Relaxed structures from a DFT study of one Mn atom on free-standing monolayer 1H-WSe2 with a vacancy of one W and three of its Se neighbours (cut from the upper face)

They can include metastable forms and reference structures, such as a clean host or a free molecule. Learned potentials proposed many of the starting structures, and made any amorphous part.

A slab (MnSe51W26, net moment 1 μB), relaxed in r2SCAN+rVV10:
78
Lattice="14.8463 8.5715 0 -14.8463 8.5715 0 0 0 17" pbc="T T F"
Se -1.576 16.189 6.738
Se 0.043 1.823 6.757
Se -3.303 1.907 6.758
Se -1.672 4.803 6.762
Se 1.662 4.758 6.809
Se 9.845 7.618 6.759
Se -3.291 13.324 6.807
Se 4.923 4.747 6.867
Se 8.214 4.749 6.851
Se -8.283 4.783 6.94
Se -4.974 4.754 6.89
Se -9.974 7.607 6.912
Se -6.631 7.612 6.909
Se -3.324 7.631 6.872
Se 3.291 7.636 6.878
Se 6.573 7.635 6.872
Se -0.005 7.653 6.852
Se -11.596 10.395 6.877
Se -8.284 10.461 6.887
Se -4.967 10.475 6.877
Se -1.649 10.506 6.867
Se 1.644 10.516 6.887
Se 4.938 10.509 6.909
Se 8.242 10.503 6.89
Se 0.045 13.419 6.875
Se 3.271 13.409 6.911
W -1.565 2.873 8.348
W 11.571 8.489 8.344
W 1.554 2.865 8.438
W -1.706 14.371 8.433
W -4.89 2.823 8.521
W 4.903 2.852 8.538
W -3.292 5.697 8.514
W -0.013 5.696 8.469
W 3.269 5.707 8.525
W 6.577 5.718 8.523
W 9.906 5.735 8.467
W -1.662 8.589 8.523
W 1.638 8.591 8.536
W 8.265 8.575 8.513
Mn 14.392 8.808 8.506
W -6.62 11.429 8.536
W -3.307 11.458 8.524
W -0.019 11.473 8.537
W -9.95 5.745 8.603
W -6.601 5.712 8.579
W -11.593 8.557 8.598
W -8.29 8.568 8.566
W -4.964 8.578 8.552
W 4.935 8.583 8.552
W 6.599 11.433 8.579
W 3.281 11.469 8.565
W 1.638 14.338 8.596
Se -13.551 7.827 9.908
Se -1.603 4.667 10.122
Se 10.001 7.626 10.12
Se 11.811 10.322 10.067
Se 3.153 1.94 10.182
Se -4.904 4.72 10.203
Se 1.572 4.711 10.156
Se -8.26 4.769 10.247
Se 4.923 4.762 10.194
Se 8.261 4.79 10.165
Se -6.61 7.63 10.23
Se -3.293 7.603 10.191
Se -0.018 7.595 10.166
Se 3.273 7.611 10.202
Se 6.614 7.622 10.191
Se -8.285 10.495 10.209
Se -4.953 10.504 10.201
Se -1.662 10.5 10.193
Se 1.614 10.502 10.208
Se 4.933 10.483 10.23
Se 8.306 10.459 10.203
Se -3.293 13.428 10.152
Se -0.104 13.447 10.179
Se -9.961 7.671 10.262
Se 3.22 13.365 10.261

A slab (MnSe51W26, net moment 3 μB), relaxed in r2SCAN+rVV10:
78
Lattice="14.8463 8.5715 0 -14.8463 8.5715 0 0 0 17" pbc="T T F"
Mn 13.424 9.391 6.002
Se -3.31 1.911 7.497
Se -1.66 4.784 7.537
Se 1.684 4.788 7.541
Se 9.873 7.617 7.537
Se -3.304 13.29 7.541
Se 4.942 4.744 7.619
Se -4.965 4.758 7.644
Se -9.942 7.596 7.641
Se -6.613 7.606 7.648
Se -3.31 7.622 7.62
Se 0.006 7.642 7.609
Se 3.31 7.636 7.624
Se 6.59 7.627 7.62
Se -11.555 10.388 7.611
Se -8.261 10.457 7.629
Se -4.958 10.458 7.624
Se -1.637 10.491 7.619
Se 1.66 10.497 7.629
Se 4.953 10.495 7.648
Se 8.243 10.491 7.645
Se -6.616 13.317 7.609
Se 0.073 13.383 7.61
Se 3.297 13.384 7.641
Se -8.268 4.773 7.678
Se 0.079 1.683 7.871
Se -1.418 16.232 7.872
W -1.639 2.885 9.14
W 11.529 8.548 9.14
W 1.657 2.937 9.187
W 0.012 5.691 9.23
W -1.715 14.238 9.187
W -4.923 14.287 9.23
W -4.902 2.83 9.279
W -9.935 5.736 9.334
W -6.595 5.712 9.323
W -3.278 5.705 9.276
W 3.286 5.716 9.276
W 6.59 5.716 9.275
W -11.56 8.532 9.331
W -8.267 8.562 9.305
W -4.951 8.564 9.301
W -1.655 8.578 9.275
W 1.655 8.584 9.285
W 4.954 8.577 9.301
W 8.266 8.558 9.276
W -9.919 11.41 9.283
W -6.607 11.417 9.285
W -3.307 11.439 9.276
W 3.298 11.45 9.305
W 6.602 11.427 9.323
W 0.006 11.456 9.283
W 1.677 14.316 9.331
Se -13.664 7.889 10.334
Se -3.094 1.786 10.864
Se 3.176 1.919 10.93
Se -1.598 4.688 10.892
Se 1.61 4.743 10.927
Se 4.939 4.752 10.94
Se 8.267 4.777 10.917
Se -0.003 7.595 10.918
Se 9.988 7.611 10.892
Se -1.645 10.489 10.94
Se -3.303 13.377 10.927
Se -0.074 13.432 10.931
Se -4.909 4.726 10.954
Se -8.254 4.766 10.988
Se -6.601 7.622 10.978
Se -3.285 7.604 10.95
Se 3.294 7.614 10.953
Se 6.619 7.614 10.95
Se -9.944 7.659 10.998
Se -8.268 10.483 10.956
Se -4.947 10.484 10.953
Se 1.633 10.49 10.956
Se 4.945 10.477 10.978
Se 8.299 10.46 10.954
Se 3.241 13.354 10.997

A slab (MnSe51W26, net moment 1 μB), relaxed in r2SCAN+rVV10:
78
Lattice="14.8463 8.5715 0 -14.8463 8.5715 0 0 0 17" pbc="T T F"
Se 0.05 1.844 6.733
Se -3.287 1.897 6.764
Se -1.661 4.801 6.764
Se 1.676 4.751 6.811
Se 9.87 7.609 6.769
Se -3.274 13.316 6.814
Se -1.532 16.186 6.77
Se -4.96 4.745 6.894
Se 4.938 4.737 6.871
Se -9.965 7.596 6.916
Se -6.619 7.603 6.914
Se -3.312 7.624 6.877
Se 0.009 7.646 6.855
Se 3.307 7.627 6.881
Se 6.592 7.624 6.877
Se -11.586 10.385 6.881
Se -8.271 10.452 6.892
Se -4.953 10.466 6.883
Se -1.636 10.497 6.873
Se 1.66 10.505 6.892
Se 4.954 10.497 6.913
Se 8.258 10.492 6.895
Se -6.615 13.312 6.858
Se 6.577 13.344 6.945
Se 0.062 13.405 6.882
Se 3.286 13.395 6.916
W -1.55 2.871 8.348
W 1.558 2.853 8.436
W 11.595 8.481 8.355
W -1.689 14.353 8.443
Mn -0.399 0.285 8.511
W -4.875 2.815 8.526
W 4.914 2.842 8.542
W -3.28 5.689 8.518
W 0.001 5.689 8.47
W 3.285 5.697 8.528
W 6.592 5.707 8.528
W -1.648 8.579 8.528
W 1.653 8.58 8.54
W 8.284 8.564 8.519
W -6.607 11.42 8.541
W -3.293 11.449 8.531
W -0.003 11.461 8.543
W -4.923 14.297 8.475
W -6.587 5.703 8.584
W -11.587 8.545 8.6
W -8.279 8.558 8.57
W -4.951 8.569 8.557
W 4.952 8.572 8.557
W 6.614 11.422 8.584
W 3.297 11.456 8.57
W 1.655 14.32 8.603
W 4.909 14.306 8.607
Se 1.306 16.38 9.916
Se -3.02 1.746 10.071
Se -1.588 4.661 10.125
Se 10.021 7.617 10.128
Se 3.161 1.928 10.183
Se -4.891 4.711 10.208
Se 1.585 4.699 10.155
Se 4.936 4.752 10.198
Se 8.275 4.78 10.171
Se -6.599 7.62 10.234
Se -3.28 7.595 10.196
Se -0.003 7.585 10.17
Se 3.288 7.599 10.206
Se 6.631 7.612 10.196
Se 8.322 10.449 10.208
Se -8.275 10.485 10.213
Se -4.94 10.494 10.207
Se -1.648 10.488 10.199
Se 1.63 10.489 10.214
Se 4.949 10.471 10.235
Se -3.28 13.416 10.162
Se -0.09 13.43 10.187
Se -9.952 7.662 10.265
Se 6.6 13.331 10.251
Se 3.238 13.351 10.267

A slab (MnSe51W26, net moment 1 μB), relaxed in r2SCAN+rVV10:
78
Lattice="14.8463 8.5715 0 -14.8463 8.5715 0 0 0 17" pbc="T T F"
Se -1.56 16.197 6.718
Se 0.045 1.802 6.804
Se -1.668 4.771 6.803
Se 1.664 4.758 6.819
Se 9.883 7.63 6.798
Se 11.57 10.459 6.814
Se -3.287 13.326 6.813
Se -4.966 4.748 6.914
Se 4.922 4.742 6.883
Se 8.218 4.751 6.864
Se -10.023 7.608 6.949
Se -6.648 7.61 6.931
Se -3.324 7.621 6.893
Se -0.005 7.644 6.874
Se 3.296 7.642 6.894
Se 6.587 7.64 6.891
Se -11.61 10.374 6.907
Se -8.292 10.456 6.902
Se -4.969 10.47 6.891
Se -1.645 10.507 6.879
Se 1.647 10.523 6.9
Se 4.935 10.524 6.93
Se 8.251 10.501 6.911
Se 0.053 13.44 6.907
Se 3.248 13.445 6.946
Se -8.289 4.787 6.963
Mn 0.043 17.042 8.327
W -1.563 2.86 8.403
W 11.617 8.463 8.39
W -1.715 14.397 8.437
W 1.568 2.879 8.459
W -3.285 5.691 8.543
W -0.004 5.684 8.493
W 3.273 5.709 8.54
W 6.58 5.717 8.537
W 9.915 5.729 8.48
W -1.664 8.588 8.539
W 8.281 8.575 8.537
W -6.624 11.428 8.548
W -3.304 11.458 8.532
W 4.902 2.843 8.558
W -6.603 5.71 8.601
W -11.688 8.504 8.635
W -8.308 8.575 8.591
W -4.969 8.573 8.567
W 1.64 8.597 8.552
W 4.943 8.589 8.567
W 6.603 11.436 8.599
W 9.954 11.393 8.551
W -0.013 11.475 8.552
W 3.268 11.479 8.589
W 4.892 14.317 8.635
W 1.639 14.439 8.626
Se 10.019 7.609 10.149
Se 11.785 10.323 10.098
Se 3.149 1.917 10.19
Se -4.906 4.722 10.228
Se -1.597 4.67 10.161
Se 1.59 4.719 10.18
Se 4.925 4.763 10.207
Se 8.265 4.788 10.177
Se -6.619 7.632 10.246
Se -3.294 7.606 10.209
Se -0.015 7.596 10.181
Se 3.28 7.619 10.213
Se 6.621 7.622 10.206
Se -8.286 10.496 10.228
Se -4.953 10.503 10.21
Se -1.662 10.504 10.204
Se 1.613 10.506 10.228
Se 4.93 10.49 10.245
Se 8.304 10.457 10.228
Se -3.281 13.429 10.162
Se -0.098 13.467 10.175
Se 1.353 16.356 10.225
Se -8.259 4.769 10.272
Se -9.985 7.669 10.282
Se 3.207 13.383 10.281

A slab (MnSe51W26, net moment 3 μB), relaxed in r2SCAN+rVV10:
78
Lattice="14.8463 8.5715 0 -14.8463 8.5715 0 0 0 17" pbc="T T F"
Se -0.001 1.964 6.667
Se -1.618 16.2 6.801
Se 1.618 16.199 6.81
Se -3.285 1.901 6.882
Se 3.284 1.903 6.88
Se -1.673 4.801 6.894
Se 1.67 4.8 6.895
Se -9.863 7.615 6.901
Se 9.861 7.615 6.9
Se -3.309 13.305 6.906
Se -0.001 13.322 6.887
Se 3.307 13.304 6.907
Se -4.944 4.745 6.998
Se 4.942 4.745 6.996
Se -6.59 7.612 7.011
Se -3.303 7.631 7.007
Se 3.301 7.631 7.008
Se 6.588 7.612 7.011
Se -0.001 7.661 6.98
Se -8.27 10.472 7.001
Se -4.96 10.469 7.01
Se -1.644 10.491 6.999
Se 1.643 10.491 6.999
Se 4.959 10.469 7.011
Se 8.268 10.473 7.003
Se -6.624 13.314 6.991
Se 6.62 13.315 6.994
Mn -0.004 0.161 8.252
W -1.509 2.842 8.448
W 1.507 2.84 8.448
W -11.6 8.501 8.467
W 11.602 8.491 8.466
W -1.666 14.36 8.472
W 1.659 14.35 8.474
W -4.88 2.822 8.636
W 4.879 2.822 8.635
W -3.284 5.693 8.641
W -0.002 5.696 8.579
W 3.281 5.692 8.64
W -8.278 8.56 8.648
W 8.277 8.56 8.648
W -3.295 11.456 8.647
W -0.001 11.487 8.641
W 3.295 11.454 8.649
W -4.923 14.298 8.595
W 4.918 14.3 8.598
W -6.588 5.7 8.669
W 6.585 5.7 8.667
W -4.95 8.571 8.681
W -1.646 8.586 8.665
W 1.644 8.586 8.665
W 4.948 8.57 8.681
W -6.616 11.42 8.668
W 6.613 11.419 8.67
Se -3.027 1.762 10.166
Se 3.028 1.768 10.168
Se -1.579 4.642 10.229
Se 1.575 4.641 10.228
Se -10.027 7.625 10.246
Se 10.027 7.621 10.245
Se -3.228 13.442 10.245
Se 3.224 13.438 10.246
Se -0.006 13.59 10.207
Se -4.908 4.717 10.317
Se 4.906 4.717 10.315
Se -6.623 7.613 10.33
Se -3.283 7.596 10.327
Se -0.001 7.58 10.299
Se 3.28 7.595 10.326
Se 6.622 7.611 10.329
Se -8.311 10.462 10.315
Se -4.942 10.499 10.331
Se -1.636 10.524 10.318
Se 1.634 10.524 10.319
Se 4.941 10.496 10.333
Se 8.31 10.461 10.316
Se -6.568 13.349 10.302
Se 6.565 13.349 10.304

A slab (MnSe51W26, net moment 1 μB), relaxed in r2SCAN+rVV10:
78
Lattice="14.8463 8.5715 0 -14.8463 8.5715 0 0 0 17" pbc="T T F"
Se 0.06 1.9 6.673
Se -1.664 4.781 6.826
Se 1.682 4.775 6.836
Se 9.861 7.613 6.84
Se -3.27 1.891 6.85
Se 4.937 4.741 6.919
Se -3.321 7.612 6.932
Se 3.303 7.64 6.932
Se 6.584 7.634 6.939
Se 0 7.654 6.901
Se -11.585 10.381 6.936
Se -8.277 10.446 6.945
Se -4.967 10.454 6.944
Se -1.645 10.499 6.933
Se 1.652 10.516 6.943
Se -6.618 13.315 6.927
Se -3.299 13.298 6.866
Se -4.968 4.739 6.952
Se -10.007 7.604 6.987
Se -6.64 7.599 6.975
Se 4.937 10.517 6.974
Se 8.252 10.491 6.962
Se 0.065 13.415 6.957
Se 3.262 13.436 6.988
Se 6.562 13.35 7.007
Se -1.474 16.217 7.043
Mn -14.524 8.75 8.318
W -1.499 2.86 8.403
W 1.534 2.873 8.447
W 11.528 8.488 8.446
W 0.007 5.692 8.509
W -4.922 14.296 8.549
W -1.726 14.272 8.517
W -4.881 2.819 8.588
W 4.915 2.845 8.591
W -6.597 5.7 8.643
W -3.281 5.676 8.575
W 3.281 5.704 8.57
W 6.578 5.713 8.586
W -8.298 8.564 8.636
W -4.962 8.555 8.615
W -1.659 8.573 8.581
W 1.644 8.589 8.59
W 4.94 8.585 8.613
W 8.275 8.559 8.593
W -6.62 11.411 8.601
W -3.312 11.442 8.596
W 6.601 11.429 8.645
W -0.004 11.458 8.603
W 3.272 11.472 8.633
W -9.945 5.744 8.677
W -11.667 8.513 8.662
W 1.652 14.405 8.675
Se -3.022 1.766 10.127
Se 3.139 1.933 10.207
Se -1.567 4.651 10.175
Se 1.581 4.692 10.193
Se 4.921 4.754 10.249
Se 8.257 4.776 10.229
Se -0.007 7.581 10.216
Se 9.982 7.609 10.223
Se -0.083 13.431 10.248
Se 1.362 16.346 10.249
Se -4.895 4.712 10.268
Se -6.614 7.618 10.293
Se -3.284 7.582 10.252
Se 3.276 7.602 10.254
Se 6.608 7.616 10.258
Se -9.98 7.67 10.327
Se -8.29 10.485 10.274
Se -4.957 10.476 10.266
Se -1.656 10.479 10.253
Se 1.622 10.488 10.274
Se 4.931 10.483 10.293
Se 8.311 10.456 10.269
Se 6.593 13.334 10.316
Se -3.309 13.377 10.25
Se 3.223 13.372 10.327
